Relaxed structures from a DFT study of Bi on Al's site at the 1/2⟨110⟩ 60° dislocation in Al (Fm-3m)

They can include metastable forms and reference structures, such as a clean host or a free molecule. Learned potentials proposed many of the starting structures, and made any amorphous part.

The defect in the dipole's cell (Al629Bi), relaxed in PBEsol with the first 423 atoms held:
630
Lattice="43.3893 0 -0.7098 1.2841 27.7781 0.7352 0 0 8.5178" pbc="T T T"
Al 42.283 10.453 -0.291
Al 39.009 12.646 -0.262
Al 24.313 5.518 -0.17
Al 40.767 8.048 -0.192
Al 37.442 10.248 -0.186
Al 37.671 3.33 -0.068
Al 29.294 5.449 -0.14
Al 34.268 5.519 -0.109
Al 39.254 5.678 -0.104
Al 26.018 7.792 -0.125
Al 30.944 7.769 -0.119
Al 21.109 7.94 -0.125
Al 35.867 7.873 -0.133
Al 27.684 10.086 -0.096
Al 32.569 10.109 -0.125
Al 22.811 10.21 -0.08
Al 41.154 1.187 -0.003
Al 42.734 3.523 -0.03
Al 2.209 8.272 0.344
Al 3.698 10.674 0.251
Al 0.896 5.864 0.652
Al 2.873 1.386 0.794
Al 4.491 3.717 0.83
Al 44.328 24.488 0.819
Al 40.845 26.63 0.753
Al 41.233 19.77 0.943
Al 42.745 22.14 0.854
Al 8.019 1.49 0.991
Al 42.991 15.171 1.014
Al 18.273 1.177 1.109
Al 13.153 1.408 1.09
Al 9.747 3.768 1.118
Al 6.125 5.994 1.135
Al 41.42 12.756 1.096
Al 20.053 3.373 1.179
Al 14.944 3.61 1.175
Al 21.814 5.596 1.242
Al 43.195 8.152 1.166
Al 39.868 10.345 1.187
Al 36.594 12.546 1.214
Al 26.805 5.466 1.262
Al 31.78 5.468 1.298
Al 36.758 5.592 1.316
Al 16.768 5.804 1.251
Al 41.759 5.77 1.322
Al 11.492 6.012 1.274
Al 28.48 7.762 1.299
Al 33.406 7.808 1.298
Al 23.559 7.853 1.292
Al 18.676 8.045 1.302
Al 38.322 7.954 1.264
Al 13.914 8.303 1.338
Al 25.244 10.131 1.331
Al 30.127 10.079 1.312
Al 35.008 10.167 1.269
Al 38.609 1.086 1.392
Al 40.196 3.424 1.367
Al 9.278 8.399 1.398
Al 20.391 10.314 1.353
Al 15.6 10.571 1.396
Al 22.07 12.585 1.393
Al 17.28 12.84 1.433
Al 10.841 10.766 1.463
Al 12.485 13.056 1.479
Al 18.94 15.113 1.468
Al 14.131 15.335 1.505
Al 9.285 15.421 1.545
Al 15.8 17.611 1.541
Al 2.543 26.828 1.519
Al 4.59 8.361 1.597
Al 6.091 10.733 1.584
Al 7.673 13.087 1.55
Al 4.438 15.35 1.617
Al 1.169 17.57 1.647
Al 6.042 17.709 1.586
Al 10.927 17.733 1.557
Al 2.744 19.945 1.594
Al 17.502 19.881 1.586
Al 12.593 20.028 1.586
Al 7.667 20.05 1.58
Al 4.342 22.299 1.57
Al 14.298 22.302 1.631
Al 9.317 22.37 1.6
Al 5.97 24.639 1.578
Al 7.621 26.969 1.622
Al 2.851 12.971 1.67
Al 16.026 24.549 1.694
Al 10.992 24.67 1.651
Al 12.698 26.944 1.728
Al 1.298 10.569 1.763
Al 17.784 26.762 1.766
Al 1.9 3.621 2.147
Al 0.314 1.288 2.159
Al 3.465 5.945 2.217
Al 41.802 24.394 2.223
Al 43.389 26.731 2.198
Al 5.437 1.463 2.298
Al 43.678 19.864 2.326
Al 7.12 3.751 2.441
Al 43.83 12.869 2.449
Al 42.132 17.473 2.403
Al 15.714 1.298 2.523
Al 10.59 1.477 2.476
Al 42.283 10.453 2.548
Al 40.58 15.061 2.495
Al 17.508 3.488 2.596
Al 12.357 3.721 2.583
Al 40.767 8.048 2.648
Al 39.009 12.646 2.577
Al 29.294 5.449 2.7
Al 24.312 5.518 2.669
Al 34.268 5.519 2.73
Al 19.304 5.694 2.663
Al 39.254 5.678 2.736
Al 14.176 5.92 2.684
Al 8.78 6.023 2.666
Al 26.018 7.792 2.714
Al 30.943 7.769 2.72
Al 21.109 7.94 2.714
Al 35.867 7.873 2.706
Al 16.274 8.166 2.736
Al 27.684 10.086 2.743
Al 32.569 10.109 2.714
Al 37.442 10.248 2.653
Al 41.154 1.187 2.837
Al 37.671 3.33 2.771
Al 42.734 3.523 2.809
Al 11.592 8.408 2.785
Al 22.811 10.21 2.76
Al 17.988 10.436 2.791
Al 13.221 10.698 2.846
Al 19.672 12.708 2.832
Al 6.946 8.365 2.88
Al 8.466 10.761 2.934
Al 14.886 12.964 2.875
Al 10.078 13.096 2.929
Al 16.541 15.235 2.907
Al 11.711 15.399 2.942
Al 18.22 17.507 2.947
Al 5.264 13.044 3.023
Al 6.861 15.402 2.995
Al 3.602 17.651 3.031
Al 8.484 17.739 2.988
Al 13.367 17.689 2.969
Al 5.204 20.01 3.003
Al 15.051 19.967 3.008
Al 10.131 20.057 3.002
Al 1.852 22.226 2.984
Al 6.83 22.35 3.002
Al 11.806 22.353 3.037
Al 3.457 24.572 2.968
Al 8.481 24.676 3.034
Al 5.082 26.911 2.983
Al 3.698 10.674 3.091
Al 2.017 15.271 3.087
Al 16.796 22.224 3.058
Al 18.557 24.448 3.121
Al 13.506 24.626 3.097
Al 10.161 26.978 3.105
Al 2.209 8.272 3.184
Al 15.237 26.868 3.173
Al 0.896 5.864 3.491
Al 2.873 1.386 3.633
Al 40.845 26.63 3.592
Al 4.491 3.717 3.669
Al 42.745 22.14 3.694
Al 44.328 24.488 3.658
Al 8.019 1.49 3.83
Al 41.233 19.77 3.782
Al 18.273 1.177 3.948
Al 13.153 1.408 3.929
Al 41.42 12.756 3.935
Al 42.991 15.171 3.853
Al 20.053 3.373 4.018
Al 14.944 3.61 4.014
Al 9.747 3.768 3.958
Al 6.125 5.994 3.974
Al 43.195 8.152 4.005
Al 39.868 10.345 4.027
Al 26.805 5.466 4.102
Al 31.78 5.468 4.137
Al 21.814 5.596 4.082
Al 16.768 5.804 4.09
Al 11.492 6.012 4.114
Al 28.48 7.762 4.138
Al 33.406 7.808 4.137
Al 23.559 7.853 4.131
Al 18.676 8.045 4.142
Al 38.322 7.954 4.104
Al 35.008 10.167 4.108
Al 36.594 12.546 4.053
Al 38.609 1.086 4.231
Al 40.196 3.424 4.206
Al 36.758 5.592 4.155
Al 41.759 5.77 4.161
Al 13.914 8.303 4.177
Al 9.278 8.399 4.238
Al 25.244 10.131 4.17
Al 30.127 10.079 4.152
Al 20.391 10.314 4.192
Al 15.6 10.571 4.235
Al 22.07 12.585 4.233
Al 10.841 10.766 4.302
Al 17.28 12.84 4.272
Al 12.485 13.056 4.318
Al 18.94 15.113 4.308
Al 14.131 15.335 4.344
Al 4.59 8.361 4.436
Al 6.091 10.733 4.423
Al 7.673 13.087 4.389
Al 9.285 15.421 4.384
Al 15.8 17.611 4.38
Al 6.042 17.709 4.425
Al 10.927 17.733 4.397
Al 2.744 19.945 4.433
Al 17.502 19.881 4.426
Al 12.593 20.028 4.425
Al 7.667 20.05 4.419
Al 4.342 22.299 4.409
Al 9.317 22.37 4.44
Al 5.97 24.639 4.417
Al 2.543 26.828 4.358
Al 2.851 12.971 4.509
Al 4.438 15.35 4.456
Al 1.169 17.57 4.487
Al 14.298 22.302 4.47
Al 16.026 24.549 4.533
Al 10.992 24.67 4.49
Al 7.621 26.969 4.461
Al 1.298 10.569 4.602
Al 17.784 26.762 4.605
Al 12.698 26.944 4.567
Al 0.314 1.288 4.998
Al 1.9 3.621 4.986
Al 43.389 26.731 5.037
Al 5.437 1.463 5.137
Al 3.465 5.945 5.056
Al 41.802 24.394 5.062
Al 42.132 17.473 5.243
Al 43.678 19.864 5.165
Al 10.59 1.477 5.316
Al 7.12 3.751 5.281
Al 43.83 12.869 5.289
Al 40.58 15.061 5.334
Al 15.714 1.298 5.362
Al 17.508 3.488 5.436
Al 12.357 3.721 5.422
Al 42.283 10.453 5.387
Al 39.009 12.646 5.417
Al 29.294 5.449 5.539
Al 24.312 5.518 5.508
Al 19.304 5.694 5.502
Al 14.176 5.92 5.523
Al 8.78 6.023 5.506
Al 35.867 7.873 5.545
Al 40.767 8.048 5.487
Al 37.442 10.248 5.493
Al 37.671 3.33 5.61
Al 42.734 3.523 5.648
Al 34.268 5.519 5.57
Al 39.254 5.678 5.575
Al 26.018 7.792 5.553
Al 30.944 7.769 5.56
Al 21.109 7.94 5.553
Al 16.274 8.166 5.576
Al 11.592 8.408 5.624
Al 27.684 10.086 5.582
Al 32.569 10.109 5.554
Al 22.811 10.21 5.599
Al 17.988 10.436 5.63
Al 41.154 1.187 5.676
Al 6.946 8.365 5.72
Al 13.221 10.698 5.685
Al 19.672 12.708 5.671
Al 14.886 12.964 5.714
Al 16.541 15.235 5.746
Al 8.466 10.761 5.773
Al 10.078 13.096 5.768
Al 6.861 15.402 5.835
Al 11.711 15.399 5.781
Al 18.22 17.507 5.787
Al 8.484 17.739 5.827
Al 13.367 17.689 5.809
Al 5.204 20.01 5.842
Al 15.051 19.967 5.847
Al 10.131 20.057 5.841
Al 1.852 22.226 5.823
Al 6.83 22.35 5.841
Al 3.457 24.572 5.807
Al 5.082 26.911 5.823
Al 3.698 10.674 5.93
Al 5.264 13.044 5.863
Al 2.017 15.271 5.926
Al 3.602 17.651 5.871
Al 16.796 22.224 5.897
Al 11.806 22.353 5.877
Al 13.506 24.626 5.936
Al 8.481 24.676 5.873
Al 10.161 26.978 5.945
Al 2.209 8.272 6.023
Al 18.557 24.448 5.96
Al 15.237 26.868 6.012
Al 0.896 5.864 6.33
Al 40.845 26.63 6.432
Al 2.873 1.386 6.472
Al 4.491 3.717 6.508
Al 42.745 22.14 6.533
Al 44.328 24.488 6.497
Al 41.233 19.77 6.622
Al 8.019 1.49 6.669
Al 42.991 15.171 6.692
Al 18.273 1.177 6.787
Al 13.153 1.408 6.769
Al 9.747 3.768 6.797
Al 6.125 5.994 6.814
Al 43.195 8.152 6.845
Al 41.42 12.756 6.775
Al 20.053 3.373 6.858
Al 14.944 3.61 6.853
Al 26.805 5.466 6.941
Al 21.814 5.596 6.921
Al 16.768 5.804 6.929
Al 38.322 7.954 6.943
Al 35.008 10.167 6.948
Al 39.868 10.345 6.866
Al 36.594 12.546 6.893
Al 40.196 3.424 7.046
Al 31.78 5.468 6.976
Al 36.758 5.592 6.995
Al 41.759 5.77 7
Al 11.493 6.012 6.953
Al 28.48 7.762 6.977
Al 33.406 7.808 6.976
Al 23.559 7.853 6.971
Al 18.676 8.045 6.981
Al 13.914 8.303 7.016
Al 25.244 10.131 7.01
Al 30.127 10.079 6.991
Al 20.391 10.314 7.032
Al 38.609 1.086 7.071
Al 9.278 8.399 7.077
Al 15.6 10.571 7.074
Al 10.841 10.766 7.142
Al 22.07 12.585 7.072
Al 17.28 12.84 7.112
Al 18.94 15.113 7.147
Al 7.673 13.087 7.228
Al 12.485 13.056 7.157
Al 14.131 15.335 7.183
Al 9.285 15.421 7.223
Al 15.8 17.611 7.219
Al 10.927 17.733 7.236
Al 4.342 22.299 7.248
Al 2.543 26.828 7.197
Al 4.59 8.361 7.275
Al 6.091 10.733 7.262
Al 2.851 12.971 7.348
Al 4.438 15.35 7.295
Al 1.169 17.57 7.326
Al 6.042 17.709 7.265
Al 2.744 19.945 7.273
Al 17.502 19.881 7.265
Al 12.593 20.028 7.264
Al 7.667 20.05 7.258
Al 14.298 22.302 7.31
Al 9.317 22.37 7.279
Al 5.97 24.639 7.256
Al 10.992 24.67 7.33
Al 7.621 26.969 7.301
Al 1.298 10.569 7.442
Al 16.026 24.549 7.372
Al 17.784 26.762 7.445
Al 12.698 26.944 7.406
Al 0.314 1.288 7.838
Al 1.9 3.621 7.826
Al 3.465 5.945 7.895
Al 41.802 24.394 7.901
Al 43.389 26.731 7.876
Al 5.437 1.463 7.977
Al 43.678 19.864 8.005
Al 7.12 3.751 8.12
Al 43.83 12.869 8.128
Al 42.132 17.473 8.082
Al 15.714 1.298 8.202
Al 10.59 1.477 8.155
Al 40.58 15.061 8.174
Al 17.508 3.488 8.275
Al 12.357 3.721 8.262
Al 19.304 5.694 8.341
Al 8.78 6.023 8.345
Al 14.176 5.92 8.362
Al 16.274 8.166 8.415
Al 11.592 8.408 8.464
Al 17.988 10.436 8.47
Al 13.221 10.698 8.524
Al 19.672 12.708 8.511
Al 6.946 8.365 8.559
Al 8.466 10.761 8.613
Al 14.886 12.964 8.553
Al 10.078 13.096 8.607
Al 16.541 15.235 8.586
Al 11.711 15.399 8.621
Al 18.22 17.507 8.626
Al 13.367 17.689 8.648
Al 3.457 24.572 8.647
Al 5.264 13.044 8.702
Al 6.861 15.402 8.674
Al 3.602 17.651 8.71
Al 8.484 17.739 8.667
Al 5.204 20.01 8.681
Al 15.051 19.967 8.687
Al 10.131 20.057 8.68
Al 1.852 22.226 8.663
Al 16.796 22.224 8.737
Al 6.83 22.35 8.681
Al 11.806 22.353 8.716
Al 8.481 24.676 8.713
Al 5.082 26.911 8.662
Al 2.017 15.271 8.766
Al 18.557 24.448 8.8
Al 13.506 24.626 8.776
Al 10.161 26.978 8.784
Al 15.237 26.868 8.852
Al 20.818 1.068 -0.304
Al 25.907 0.886 -0.248
Al 27.625 3.14 -0.167
Al 22.582 3.279 -0.23
Al 34.179 12.463 -0.165
Al 30.984 0.843 -0.106
Al 32.633 3.181 -0.096
Al 29.325 12.38 -0.094
Al 36.079 1.005 -0.037
Al 24.472 12.478 -0.048
Al 26.814 21.795 0.17
Al 23.618 24.233 0.284
Al 25.43 26.436 0.382
Al 28.734 24.094 0.459
Al 30.6 26.274 0.584
Al 32.759 21.815 0.749
Al 35.781 26.464 0.728
Al 34.249 24.145 0.76
Al 39.288 24.3 0.806
Al 37.77 21.957 0.874
Al 39.718 17.366 1.034
Al 23.361 0.972 1.134
Al 38.173 14.952 1.131
Al 36.388 19.569 1.065
Al 25.103 3.202 1.211
Al 34.916 17.157 1.17
Al 28.457 0.819 1.253
Al 30.127 3.139 1.293
Al 35.151 3.251 1.344
Al 31.757 12.399 1.295
Al 33.361 14.758 1.253
Al 30.148 16.958 1.341
Al 31.649 19.387 1.306
Al 33.533 0.92 1.36
Al 26.894 12.408 1.351
Al 28.527 14.68 1.353
Al 23.72 14.859 1.417
Al 25.385 17.125 1.432
Al 20.623 17.385 1.503
Al 27.039 19.403 1.462
Al 22.341 19.657 1.548
Al 24.32 21.91 1.616
Al 19.287 22.124 1.635
Al 26.175 24.12 1.729
Al 21.076 24.343 1.699
Al 30.06 21.816 1.835
Al 22.872 26.542 1.778
Al 27.99 26.369 1.869
Al 31.61 24.069 2.091
Al 33.203 26.372 2.095
Al 36.757 24.212 2.22
Al 38.311 26.541 2.168
Al 35.236 21.883 2.258
Al 40.262 22.045 2.289
Al 38.801 19.666 2.407
Al 20.818 1.069 2.535
Al 37.314 17.258 2.515
Al 25.9 0.9 2.588
Al 22.582 3.279 2.61
Al 35.769 14.848 2.61
Al 33.994 19.473 2.601
Al 30.987 0.841 2.735
Al 27.624 3.142 2.674
Al 32.634 3.18 2.744
Al 29.326 12.379 2.746
Al 34.18 12.462 2.674
Al 30.951 14.687 2.727
Al 32.529 17.066 2.669
Al 36.07 1 2.803
Al 24.475 12.481 2.791
Al 26.117 14.753 2.805
Al 27.76 17.024 2.802
Al 29.335 19.366 2.806
Al 21.33 14.983 2.863
Al 23.008 17.256 2.89
Al 24.71 19.527 2.934
Al 19.932 19.77 2.99
Al 27.039 21.814 2.977
Al 21.785 22.018 3.043
Al 23.609 24.231 3.122
Al 28.848 24.056 3.208
Al 25.419 26.441 3.216
Al 20.327 26.652 3.191
Al 30.606 26.292 3.437
Al 32.602 21.825 3.578
Al 34.166 24.119 3.599
Al 39.291 24.3 3.643
Al 35.754 26.447 3.568
Al 37.771 21.953 3.707
Al 39.718 17.367 3.873
Al 36.391 19.561 3.898
Al 23.36 0.97 3.974
Al 38.173 14.951 3.97
Al 34.919 17.146 4.001
Al 28.457 0.82 4.097
Al 30.127 3.14 4.131
Al 25.105 3.201 4.054
Al 31.758 12.397 4.132
Al 33.362 14.757 4.085
Al 33.52 0.905 4.198
Al 35.148 3.248 4.183
Al 26.895 12.411 4.189
Al 28.529 14.692 4.187
Al 30.143 16.992 4.154
Al 31.638 19.388 4.168
Al 23.721 14.858 4.254
Al 25.386 17.127 4.269
Al 20.624 17.385 4.343
Al 27.043 19.408 4.306
Al 22.341 19.658 4.387
Al 24.347 21.912 4.433
Al 29.602 21.723 4.462
Al 19.286 22.124 4.474
Al 26.178 24.128 4.532
Al 21.078 24.343 4.539
Al 22.87 26.543 4.618
Al 27.981 26.386 4.672
Al 31.46 23.958 4.949
Al 33.158 26.329 4.939
Al 36.768 24.214 5.047
Al 38.315 26.542 5.004
Al 35.259 21.872 5.075
Al 40.262 22.045 5.126
Al 38.803 19.665 5.246
Al 25.906 0.887 5.434
Al 20.819 1.068 5.376
Al 22.582 3.279 5.45
Al 35.768 14.849 5.45
Al 37.312 17.256 5.354
Al 34.021 19.436 5.423
Al 27.623 3.142 5.514
Al 34.18 12.462 5.513
Al 32.53 17.041 5.499
Al 30.979 0.833 5.57
Al 36.076 1.005 5.64
Al 32.632 3.177 5.581
Al 29.325 12.382 5.583
Al 24.474 12.48 5.63
Al 26.113 14.747 5.644
Al 30.948 14.69 5.556
Al 27.752 16.999 5.639
Al 29.348 19.255 5.649
Al 21.331 14.983 5.702
Al 23.01 17.257 5.73
Al 24.71 19.53 5.773
Al 19.935 19.773 5.83
Al 26.857 21.794 5.825
Al 21.794 22.021 5.875
Al 28.675 24.11 5.98
Al 23.624 24.232 5.958
Al 20.328 26.651 6.03
Al 25.43 26.436 6.056
Al 30.587 26.251 6.277
Al 32.795 21.782 6.406
Al 34.242 24.14 6.423
Al 35.779 26.462 6.399
Al 37.771 21.952 6.546
Al 39.288 24.299 6.481
Al 39.717 17.367 6.713
Al 36.397 19.557 6.739
Al 23.363 0.968 6.813
Al 38.173 14.953 6.811
Al 34.917 17.146 6.846
Al 28.457 0.81 6.93
Al 25.105 3.199 6.892
Al 33.36 14.757 6.928
Al 33.544 0.931 7.037
Al 30.127 3.137 6.97
Al 35.154 3.255 7.021
Al 26.893 12.407 7.029
Al 31.756 12.4 6.971
Al 28.526 14.675 7.027
Al 30.144 16.947 7.002
Al 31.681 19.303 6.979
Al 23.719 14.858 7.094
Al 25.385 17.126 7.108
Al 27.048 19.391 7.148
Al 20.623 17.384 7.182
Al 22.339 19.656 7.226
Al 24.294 21.91 7.281
Al 19.29 22.124 7.313
Bi 29.827 21.843 7.431
Al 26.176 24.127 7.398
Al 21.081 24.342 7.377
Al 27.996 26.352 7.537
Al 22.874 26.54 7.457
Al 31.757 24.091 7.789
Al 33.243 26.401 7.774
Al 38.314 26.543 7.844
Al 35.288 21.872 7.931
Al 36.773 24.218 7.889
Al 40.26 22.046 7.967
Al 38.803 19.667 8.088
Al 37.309 17.26 8.195
Al 35.768 14.85 8.29
Al 34.011 19.461 8.271
Al 30.949 14.682 8.404
Al 32.533 17.038 8.355
Al 26.111 14.741 8.484
Al 21.331 14.982 8.541
Al 27.745 16.974 8.484
Al 29.339 19.194 8.524
Al 23.011 17.255 8.568
Al 24.708 19.527 8.611
Al 19.935 19.773 8.669
Al 21.791 22.021 8.723
Al 20.326 26.651 8.868
